Relaxed structures from a DFT study of O3 adsorbed on Ir(111) precovered with 9.7 O per nm²

They can include metastable forms and reference structures, such as a clean host or a free molecule. Learned potentials proposed many of the starting structures, and made any amorphous part.

A slab (Ir96O13), relaxed in rev-vdW-DF2 with the first 64 atoms held:
109
Lattice="10.9144 0 0 -5.4572 9.4522 0 0 0 27.5" pbc="T T F"
Ir 1.364 0.788 6
Ir 4.093 0.788 6
Ir 6.822 0.788 6
Ir 9.55 0.788 6
Ir 0 3.151 6
Ir 2.729 3.151 6
Ir 5.457 3.151 6
Ir 8.186 3.151 6
Ir -1.364 5.514 6
Ir 1.364 5.514 6
Ir 4.093 5.514 6
Ir 6.822 5.514 6
Ir -2.729 7.877 6
Ir 0 7.877 6
Ir 2.729 7.877 6
Ir 5.457 7.877 6
Ir 0 0 8.228
Ir 2.729 0 8.228
Ir 5.457 0 8.228
Ir 8.186 0 8.228
Ir -1.364 2.363 8.228
Ir 1.364 2.363 8.228
Ir 4.093 2.363 8.228
Ir 6.822 2.363 8.228
Ir -2.729 4.726 8.228
Ir 0 4.726 8.228
Ir 2.729 4.726 8.228
Ir 5.457 4.726 8.228
Ir -4.093 7.089 8.228
Ir -1.364 7.089 8.228
Ir 1.364 7.089 8.228
Ir 4.093 7.089 8.228
Ir 0 1.575 10.456
Ir 2.729 1.575 10.456
Ir 5.457 1.575 10.456
Ir 8.186 1.575 10.456
Ir -1.364 3.938 10.456
Ir 1.364 3.938 10.456
Ir 4.093 3.938 10.456
Ir 6.822 3.938 10.456
Ir -2.729 6.301 10.456
Ir 0 6.301 10.456
Ir 2.729 6.301 10.456
Ir 5.457 6.301 10.456
Ir -4.093 8.665 10.456
Ir -1.364 8.665 10.456
Ir 1.364 8.665 10.456
Ir 4.093 8.665 10.456
Ir 1.364 0.788 12.684
Ir 4.093 0.788 12.684
Ir 6.822 0.788 12.684
Ir 9.55 0.788 12.684
Ir 0 3.151 12.684
Ir 2.729 3.151 12.684
Ir 5.457 3.151 12.684
Ir 8.186 3.151 12.684
Ir -1.364 5.514 12.684
Ir 1.364 5.514 12.684
Ir 4.093 5.514 12.684
Ir 6.822 5.514 12.684
Ir -2.729 7.877 12.684
Ir 0 7.877 12.684
Ir 2.729 7.877 12.684
Ir 5.457 7.877 12.684
Ir 0.004 -0.001 14.935
Ir 8.183 -0.001 14.93
Ir -1.356 2.353 14.88
Ir 1.364 2.377 14.91
Ir 4.084 2.353 14.895
Ir 6.815 2.36 14.918
Ir -2.716 4.733 14.903
Ir -0.014 4.737 14.913
Ir 2.734 4.723 14.935
Ir 5.454 4.717 14.918
Ir -4.097 7.102 14.885
Ir -1.363 7.068 14.909
Ir 1.363 7.088 14.85
Ir 4.093 7.078 14.924
Ir -2.715 9.44 14.911
Ir 0.002 9.449 14.934
Ir 2.785 1.607 17.09
Ir 5.437 1.581 17.138
Ir 1.413 3.938 17.148
Ir 4.088 3.907 17.139
Ir 6.783 3.903 17.115
Ir -1.329 8.708 17.145
Ir 0.028 1.613 17.215
Ir 8.118 1.582 17.154
Ir -1.378 3.994 17.183
Ir -2.684 6.249 17.187
Ir 5.437 6.22 17.153
Ir -0.027 6.282 17.202
Ir 2.745 6.251 17.174
Ir 4.072 8.642 17.169
Ir -4.037 8.663 17.209
Ir 1.337 8.698 17.171
O 9.499 0.791 18.404
O 8.112 3.134 18.441
O 0.024 3.21 18.444
O 6.779 5.441 18.441
O 5.445 7.814 18.402
O -2.654 7.862 18.439
O 2.704 7.855 18.427
O 1.516 0.869 18.46
O 1.408 5.479 18.462
O -0.002 7.929 18.462
O 5.337 1.721 19.133
O 4.167 3.752 19.128
O 4.166 2.394 19.567

A slab (Ir96O13), relaxed in rev-vdW-DF2 with the first 64 atoms held:
109
Lattice="10.9144 0 0 -5.4572 9.4522 0 0 0 27.5" pbc="T T F"
Ir 1.364 0.788 6
Ir 4.093 0.788 6
Ir 6.822 0.788 6
Ir 9.55 0.788 6
Ir 0 3.151 6
Ir 2.729 3.151 6
Ir 5.457 3.151 6
Ir 8.186 3.151 6
Ir -1.364 5.514 6
Ir 1.364 5.514 6
Ir 4.093 5.514 6
Ir 6.822 5.514 6
Ir -2.729 7.877 6
Ir 0 7.877 6
Ir 2.729 7.877 6
Ir 5.457 7.877 6
Ir 0 0 8.228
Ir 2.729 0 8.228
Ir 5.457 0 8.228
Ir 8.186 0 8.228
Ir -1.364 2.363 8.228
Ir 1.364 2.363 8.228
Ir 4.093 2.363 8.228
Ir 6.822 2.363 8.228
Ir -2.729 4.726 8.228
Ir 0 4.726 8.228
Ir 2.729 4.726 8.228
Ir 5.457 4.726 8.228
Ir -4.093 7.089 8.228
Ir -1.364 7.089 8.228
Ir 1.364 7.089 8.228
Ir 4.093 7.089 8.228
Ir 0 1.575 10.456
Ir 2.729 1.575 10.456
Ir 5.457 1.575 10.456
Ir 8.186 1.575 10.456
Ir -1.364 3.938 10.456
Ir 1.364 3.938 10.456
Ir 4.093 3.938 10.456
Ir 6.822 3.938 10.456
Ir -2.729 6.301 10.456
Ir 0 6.301 10.456
Ir 2.729 6.301 10.456
Ir 5.457 6.301 10.456
Ir -4.093 8.665 10.456
Ir -1.364 8.665 10.456
Ir 1.364 8.665 10.456
Ir 4.093 8.665 10.456
Ir 1.364 0.788 12.684
Ir 4.093 0.788 12.684
Ir 6.822 0.788 12.684
Ir 9.55 0.788 12.684
Ir 0 3.151 12.684
Ir 2.729 3.151 12.684
Ir 5.457 3.151 12.684
Ir 8.186 3.151 12.684
Ir -1.364 5.514 12.684
Ir 1.364 5.514 12.684
Ir 4.093 5.514 12.684
Ir 6.822 5.514 12.684
Ir -2.729 7.877 12.684
Ir 0 7.877 12.684
Ir 2.729 7.877 12.684
Ir 5.457 7.877 12.684
Ir 0.011 0.002 14.927
Ir 1.372 2.357 14.925
Ir 4.104 2.357 14.919
Ir 6.83 2.377 14.91
Ir 9.542 2.353 14.882
Ir -2.707 4.739 14.909
Ir -0.007 4.731 14.903
Ir 2.738 4.723 14.925
Ir 5.472 4.732 14.919
Ir -4.093 7.09 14.854
Ir -1.364 7.065 14.909
Ir 1.369 7.103 14.882
Ir 4.097 7.08 14.927
Ir -2.726 9.438 14.919
Ir -0.007 9.439 14.91
Ir 2.731 9.451 14.93
Ir 2.761 1.604 17.123
Ir 5.425 1.595 17.084
Ir 1.405 3.917 17.124
Ir 4.086 3.898 17.123
Ir 6.771 3.93 17.144
Ir -1.381 8.714 17.144
Ir 0.073 1.586 17.16
Ir 8.175 1.614 17.215
Ir -1.343 4.001 17.181
Ir 2.757 6.235 17.159
Ir 5.449 6.233 17.168
Ir -2.695 6.283 17.209
Ir -0.042 6.254 17.181
Ir -4.036 8.708 17.168
Ir 1.326 8.657 17.215
Ir 4.111 8.656 17.167
O 9.62 0.793 18.417
O 0.072 3.143 18.441
O 8.166 3.213 18.44
O 1.409 5.457 18.441
O 2.76 7.816 18.416
O -0.063 7.865 18.44
O 5.495 7.856 18.397
O 6.688 0.865 18.468
O 6.784 5.47 18.462
O -2.709 7.933 18.462
O 2.9 1.7 19.128
O 4.073 3.727 19.128
O 2.952 3.023 19.635

A slab (Ir96O13), relaxed in rev-vdW-DF2 with the first 64 atoms held:
109
Lattice="10.9144 0 0 -5.4572 9.4522 0 0 0 27.5" pbc="T T F"
Ir 1.364 0.788 6
Ir 4.093 0.788 6
Ir 6.822 0.788 6
Ir 9.55 0.788 6
Ir 0 3.151 6
Ir 2.729 3.151 6
Ir 5.457 3.151 6
Ir 8.186 3.151 6
Ir -1.364 5.514 6
Ir 1.364 5.514 6
Ir 4.093 5.514 6
Ir 6.822 5.514 6
Ir -2.729 7.877 6
Ir 0 7.877 6
Ir 2.729 7.877 6
Ir 5.457 7.877 6
Ir 0 0 8.228
Ir 2.729 0 8.228
Ir 5.457 0 8.228
Ir 8.186 0 8.228
Ir -1.364 2.363 8.228
Ir 1.364 2.363 8.228
Ir 4.093 2.363 8.228
Ir 6.822 2.363 8.228
Ir -2.729 4.726 8.228
Ir 0 4.726 8.228
Ir 2.729 4.726 8.228
Ir 5.457 4.726 8.228
Ir -4.093 7.089 8.228
Ir -1.364 7.089 8.228
Ir 1.364 7.089 8.228
Ir 4.093 7.089 8.228
Ir 0 1.575 10.456
Ir 2.729 1.575 10.456
Ir 5.457 1.575 10.456
Ir 8.186 1.575 10.456
Ir -1.364 3.938 10.456
Ir 1.364 3.938 10.456
Ir 4.093 3.938 10.456
Ir 6.822 3.938 10.456
Ir -2.729 6.301 10.456
Ir 0 6.301 10.456
Ir 2.729 6.301 10.456
Ir 5.457 6.301 10.456
Ir -4.093 8.665 10.456
Ir -1.364 8.665 10.456
Ir 1.364 8.665 10.456
Ir 4.093 8.665 10.456
Ir 1.364 0.788 12.684
Ir 4.093 0.788 12.684
Ir 6.822 0.788 12.684
Ir 9.55 0.788 12.684
Ir 0 3.151 12.684
Ir 2.729 3.151 12.684
Ir 5.457 3.151 12.684
Ir 8.186 3.151 12.684
Ir -1.364 5.514 12.684
Ir 1.364 5.514 12.684
Ir 4.093 5.514 12.684
Ir 6.822 5.514 12.684
Ir -2.729 7.877 12.684
Ir 0 7.877 12.684
Ir 2.729 7.877 12.684
Ir 5.457 7.877 12.684
Ir 0.008 0.001 14.931
Ir 5.457 0 14.931
Ir 8.185 0.001 14.92
Ir -1.369 2.379 14.884
Ir 1.366 2.37 14.907
Ir 4.098 2.364 14.854
Ir 6.812 2.361 14.922
Ir -2.721 4.728 14.916
Ir -0.011 4.733 14.912
Ir 2.733 4.718 14.929
Ir 5.454 4.715 14.927
Ir -4.08 7.076 14.886
Ir -1.363 7.071 14.911
Ir 1.349 7.078 14.882
Ir 4.096 7.08 14.919
Ir -2.72 9.446 14.913
Ir 2.775 1.599 17.064
Ir 5.437 1.569 17.126
Ir 8.126 1.568 17.146
Ir 1.426 3.877 17.147
Ir 4.078 3.915 17.125
Ir 6.748 3.884 17.149
Ir 5.429 6.237 17.143
Ir -1.376 8.748 17.148
Ir 4.091 8.658 17.146
Ir 0.081 1.574 17.154
Ir 2.773 6.256 17.154
Ir -4.041 8.735 17.152
Ir 1.354 8.72 17.153
Ir -1.363 3.916 17.277
Ir -2.735 6.304 17.277
Ir 0.015 6.305 17.267
O 9.563 0.802 18.381
O 1.486 5.435 18.447
O 2.725 7.866 18.409
O 5.484 7.869 18.375
O -0.001 8.012 18.447
O 0.125 3.078 18.479
O 8.061 3.077 18.465
O 6.708 5.43 18.461
O -1.357 5.509 18.529
O -2.719 8.009 18.477
O 5.16 1.634 19.102
O 4.004 3.648 19.098
O 3.883 2.235 19.365

A slab (Ir96O13), relaxed in rev-vdW-DF2 with the first 64 atoms held:
109
Lattice="10.9144 0 0 -5.4572 9.4522 0 0 0 27.5" pbc="T T F"
Ir 1.364 0.788 6
Ir 4.093 0.788 6
Ir 6.822 0.788 6
Ir 9.55 0.788 6
Ir 0 3.151 6
Ir 2.729 3.151 6
Ir 5.457 3.151 6
Ir 8.186 3.151 6
Ir -1.364 5.514 6
Ir 1.364 5.514 6
Ir 4.093 5.514 6
Ir 6.822 5.514 6
Ir -2.729 7.877 6
Ir 0 7.877 6
Ir 2.729 7.877 6
Ir 5.457 7.877 6
Ir 0 0 8.228
Ir 2.729 0 8.228
Ir 5.457 0 8.228
Ir 8.186 0 8.228
Ir -1.364 2.363 8.228
Ir 1.364 2.363 8.228
Ir 4.093 2.363 8.228
Ir 6.822 2.363 8.228
Ir -2.729 4.726 8.228
Ir 0 4.726 8.228
Ir 2.729 4.726 8.228
Ir 5.457 4.726 8.228
Ir -4.093 7.089 8.228
Ir -1.364 7.089 8.228
Ir 1.364 7.089 8.228
Ir 4.093 7.089 8.228
Ir 0 1.575 10.456
Ir 2.729 1.575 10.456
Ir 5.457 1.575 10.456
Ir 8.186 1.575 10.456
Ir -1.364 3.938 10.456
Ir 1.364 3.938 10.456
Ir 4.093 3.938 10.456
Ir 6.822 3.938 10.456
Ir -2.729 6.301 10.456
Ir 0 6.301 10.456
Ir 2.729 6.301 10.456
Ir 5.457 6.301 10.456
Ir -4.093 8.665 10.456
Ir -1.364 8.665 10.456
Ir 1.364 8.665 10.456
Ir 4.093 8.665 10.456
Ir 1.364 0.788 12.684
Ir 4.093 0.788 12.684
Ir 6.822 0.788 12.684
Ir 9.55 0.788 12.684
Ir 0 3.151 12.684
Ir 2.729 3.151 12.684
Ir 5.457 3.151 12.684
Ir 8.186 3.151 12.684
Ir -1.364 5.514 12.684
Ir 1.364 5.514 12.684
Ir 4.093 5.514 12.684
Ir 6.822 5.514 12.684
Ir -2.729 7.877 12.684
Ir 0 7.877 12.684
Ir 2.729 7.877 12.684
Ir 5.457 7.877 12.684
Ir 5.459 0.001 14.932
Ir 8.183 0.001 14.903
Ir -1.35 2.366 14.905
Ir 1.374 2.388 14.884
Ir 4.078 2.355 14.891
Ir 6.795 2.373 14.897
Ir -2.721 4.726 14.905
Ir -0.012 4.732 14.917
Ir 2.729 4.726 14.94
Ir 5.452 4.716 14.916
Ir -4.084 7.093 14.915
Ir -1.363 7.073 14.912
Ir 1.35 7.078 14.884
Ir 4.091 7.063 14.913
Ir -5.455 9.447 14.932
Ir -2.716 9.443 14.903
Ir 8.152 1.549 17.078
Ir 2.777 1.621 17.098
Ir 5.437 1.585 17.132
Ir 4.084 3.908 17.145
Ir 6.761 3.885 17.141
Ir 5.41 6.217 17.148
Ir 4.032 8.748 17.126
Ir -0.011 1.54 17.15
Ir -1.381 3.891 17.232
Ir 1.423 3.911 17.164
Ir -2.737 6.282 17.238
Ir 2.784 6.288 17.17
Ir -4.044 8.688 17.175
Ir -1.327 8.736 17.151
Ir 1.387 8.748 17.162
Ir 0.042 6.309 17.266
O 5.393 7.873 18.338
O 1.436 0.854 18.425
O 8.08 3.002 18.449
O 0.054 3.084 18.439
O -2.679 7.942 18.442
O 2.745 7.924 18.449
O 6.716 5.43 18.466
O -1.371 5.477 18.479
O 1.488 5.461 18.474
O 0.041 8.016 18.452
O 5.339 1.722 19.126
O 4.15 3.737 19.135
O 4.144 2.371 19.545

A slab (Ir96O13), relaxed in rev-vdW-DF2 with the first 64 atoms held:
109
Lattice="10.9144 0 0 -5.4572 9.4522 0 0 0 27.5" pbc="T T F"
Ir 1.364 0.788 6
Ir 4.093 0.788 6
Ir 6.822 0.788 6
Ir 9.55 0.788 6
Ir 0 3.151 6
Ir 2.729 3.151 6
Ir 5.457 3.151 6
Ir 8.186 3.151 6
Ir -1.364 5.514 6
Ir 1.364 5.514 6
Ir 4.093 5.514 6
Ir 6.822 5.514 6
Ir -2.729 7.877 6
Ir 0 7.877 6
Ir 2.729 7.877 6
Ir 5.457 7.877 6
Ir 0 0 8.228
Ir 2.729 0 8.228
Ir 5.457 0 8.228
Ir 8.186 0 8.228
Ir -1.364 2.363 8.228
Ir 1.364 2.363 8.228
Ir 4.093 2.363 8.228
Ir 6.822 2.363 8.228
Ir -2.729 4.726 8.228
Ir 0 4.726 8.228
Ir 2.729 4.726 8.228
Ir 5.457 4.726 8.228
Ir -4.093 7.089 8.228
Ir -1.364 7.089 8.228
Ir 1.364 7.089 8.228
Ir 4.093 7.089 8.228
Ir 0 1.575 10.456
Ir 2.729 1.575 10.456
Ir 5.457 1.575 10.456
Ir 8.186 1.575 10.456
Ir -1.364 3.938 10.456
Ir 1.364 3.938 10.456
Ir 4.093 3.938 10.456
Ir 6.822 3.938 10.456
Ir -2.729 6.301 10.456
Ir 0 6.301 10.456
Ir 2.729 6.301 10.456
Ir 5.457 6.301 10.456
Ir -4.093 8.664 10.456
Ir -1.364 8.664 10.456
Ir 1.364 8.664 10.456
Ir 4.093 8.664 10.456
Ir 1.364 0.788 12.684
Ir 4.093 0.788 12.684
Ir 6.822 0.788 12.684
Ir 9.55 0.788 12.684
Ir 0 3.151 12.684
Ir 2.729 3.151 12.684
Ir 5.457 3.151 12.684
Ir 8.186 3.151 12.684
Ir -1.364 5.514 12.684
Ir 1.364 5.514 12.684
Ir 4.093 5.514 12.684
Ir 6.822 5.514 12.684
Ir -2.729 7.877 12.684
Ir 0 7.877 12.684
Ir 2.729 7.877 12.684
Ir 5.457 7.877 12.684
Ir 0.002 0 14.847
Ir -2.728 4.726 14.849
Ir 5.457 0.004 14.861
Ir 1.367 2.36 14.918
Ir 4.112 2.375 14.914
Ir 6.819 2.361 14.944
Ir 9.538 2.356 14.883
Ir 0.004 4.72 14.922
Ir 2.729 4.728 14.859
Ir 5.456 4.719 14.947
Ir -1.36 7.085 14.918
Ir 1.383 7.102 14.914
Ir 4.091 7.088 14.942
Ir 6.81 7.082 14.884
Ir -2.724 9.445 14.923
Ir 2.727 9.446 14.947
Ir 2.632 1.517 17.148
Ir 0.026 1.574 17.104
Ir -1.344 3.952 17.107
Ir -0.095 6.243 17.146
Ir -2.702 6.302 17.104
Ir -4.075 8.678 17.107
Ir 5.438 1.6 17.204
Ir 8.21 1.589 17.205
Ir 1.292 3.876 17.173
Ir 4.099 3.896 17.196
Ir 6.81 3.925 17.195
Ir 2.714 6.325 17.198
Ir 5.479 6.312 17.211
Ir -1.435 8.601 17.172
Ir 1.378 8.616 17.2
Ir 4.082 8.651 17.188
O 4.023 0.751 18.414
O 9.648 0.817 18.443
O 2.675 3.092 18.434
O 8.27 3.218 18.45
O 1.3 5.484 18.416
O 6.923 5.548 18.442
O -0.048 7.816 18.436
O 5.534 7.945 18.45
O 6.809 0.758 18.454
O 4.074 5.489 18.458
O 5.563 3.193 20.02
O 6.123 2.38 20.857
O 5.497 1.307 21.139

A slab (Ir96O10), relaxed in rev-vdW-DF2 with the first 64 atoms held:
106
Lattice="10.9144 0 0 -5.4572 9.4522 0 0 0 27.5" pbc="T T F"
Ir 1.364 0.788 6
Ir 4.093 0.788 6
Ir 6.822 0.788 6
Ir 9.55 0.788 6
Ir 0 3.151 6
Ir 2.729 3.151 6
Ir 5.457 3.151 6
Ir 8.186 3.151 6
Ir -1.364 5.514 6
Ir 1.364 5.514 6
Ir 4.093 5.514 6
Ir 6.822 5.514 6
Ir -2.729 7.877 6
Ir 0 7.877 6
Ir 2.729 7.877 6
Ir 5.457 7.877 6
Ir 0 0 8.228
Ir 2.729 0 8.228
Ir 5.457 0 8.228
Ir 8.186 0 8.228
Ir -1.364 2.363 8.228
Ir 1.364 2.363 8.228
Ir 4.093 2.363 8.228
Ir 6.822 2.363 8.228
Ir -2.729 4.726 8.228
Ir 0 4.726 8.228
Ir 2.729 4.726 8.228
Ir 5.457 4.726 8.228
Ir -4.093 7.089 8.228
Ir -1.364 7.089 8.228
Ir 1.364 7.089 8.228
Ir 4.093 7.089 8.228
Ir 0 1.575 10.456
Ir 2.729 1.575 10.456
Ir 5.457 1.575 10.456
Ir 8.186 1.575 10.456
Ir -1.364 3.938 10.456
Ir 1.364 3.938 10.456
Ir 4.093 3.938 10.456
Ir 6.822 3.938 10.456
Ir -2.729 6.301 10.456
Ir 0 6.301 10.456
Ir 2.729 6.301 10.456
Ir 5.457 6.301 10.456
Ir -4.093 8.665 10.456
Ir -1.364 8.665 10.456
Ir 1.364 8.665 10.456
Ir 4.093 8.665 10.456
Ir 1.364 0.788 12.684
Ir 4.093 0.788 12.684
Ir 6.822 0.788 12.684
Ir 9.55 0.788 12.684
Ir 0 3.151 12.684
Ir 2.729 3.151 12.684
Ir 5.457 3.151 12.684
Ir 8.186 3.151 12.684
Ir -1.364 5.514 12.684
Ir 1.364 5.514 12.684
Ir 4.093 5.514 12.684
Ir 6.822 5.514 12.684
Ir -2.729 7.877 12.684
Ir 0 7.877 12.684
Ir 2.729 7.877 12.684
Ir 5.457 7.877 12.684
Ir 0.005 0.001 14.933
Ir 8.185 0 14.937
Ir -1.352 2.354 14.886
Ir 1.358 2.375 14.911
Ir 4.079 2.351 14.876
Ir 6.837 2.372 14.908
Ir -2.712 4.737 14.912
Ir -0.017 4.735 14.922
Ir 2.715 4.736 14.907
Ir 5.475 4.731 14.905
Ir -4.097 7.107 14.891
Ir -1.366 7.065 14.919
Ir 1.361 7.088 14.855
Ir 4.096 7.079 14.93
Ir -2.719 9.434 14.911
Ir 0.003 9.43 14.907
Ir 2.815 1.624 17.114
Ir 5.418 1.597 17.052
Ir 4.094 3.884 17.052
Ir 0.037 1.615 17.212
Ir 8.093 1.585 17.164
Ir 1.438 3.941 17.158
Ir 6.751 3.887 17.155
Ir -1.385 3.994 17.184
Ir -2.688 6.249 17.186
Ir 2.751 6.236 17.175
Ir 5.429 6.197 17.164
Ir -0.028 6.281 17.204
Ir 4.072 8.642 17.163
Ir -4.032 8.671 17.206
Ir -1.316 8.727 17.157
Ir 1.326 8.708 17.172
O 9.495 0.795 18.395
O 0.028 3.215 18.434
O 5.446 7.811 18.392
O -2.651 7.867 18.432
O 2.698 7.853 18.411
O 1.535 0.881 18.462
O 8.118 3.143 18.454
O 6.788 5.444 18.456
O 1.405 5.481 18.471
O -0.002 7.925 18.471
